Relaxed structures from a DFT study of a free-standing 0.79 nm diameter [110] nanowire of Mo (Im-3m); 14 atoms per repeat

They can include metastable forms, forms that only their symmetry keeps from distorting, and reference structures, such as a clean host or a free molecule. Many lattices were held, and may come from another functional.

A wire (14 Mo atoms), relaxed in PBEsol:
14
Lattice="4.4605 0 0 0 18.9 0 0 -9.45 16.3679" pbc="T F F"
Mo 0 2.541 6.112
Mo 2.23 3.915 6.148
Mo 0 5.535 6.148
Mo 2.23 6.909 6.112
Mo 0 1.12 8.184
Mo 2.23 2.318 8.184
Mo 0 3.969 8.184
Mo 2.23 5.481 8.184
Mo 0 7.132 8.184
Mo 2.23 8.33 8.184
Mo 2.23 3.915 10.22
Mo 0 5.535 10.22
Mo 0 2.541 10.256
Mo 2.23 6.909 10.256

A wire (14 Mo atoms), relaxed in r2SCAN:
14
Lattice="4.4605 0 0 0 18.9 0 0 -9.45 16.3679" pbc="T F F"
Mo 0 2.504 6.093
Mo 2.23 3.923 6.119
Mo 0 5.527 6.119
Mo 2.23 6.945 6.093
Mo 0 1.084 8.184
Mo 2.23 2.322 8.184
Mo 0 3.964 8.184
Mo 2.23 5.486 8.184
Mo 0 7.128 8.184
Mo 2.23 8.366 8.184
Mo 2.23 3.923 10.249
Mo 0 5.527 10.249
Mo 0 2.504 10.275
Mo 2.23 6.946 10.275

A wire (14 Mo atoms, net moment 2.8 μB), relaxed in r2SCAN:
14
Lattice="4.4605 0 0 0 18.9 0 0 -9.45 16.3679" pbc="T F F"
Mo 0 2.506 6.096
Mo 2.23 3.907 6.111
Mo 0 5.543 6.111
Mo 2.23 6.944 6.096
Mo 0 1.089 8.184
Mo 2.23 2.326 8.184
Mo 0 3.964 8.184
Mo 2.23 5.486 8.184
Mo 0 7.124 8.184
Mo 2.23 8.361 8.184
Mo 0 2.506 10.272
Mo 2.23 3.907 10.257
Mo 0 5.543 10.257
Mo 2.23 6.944 10.272
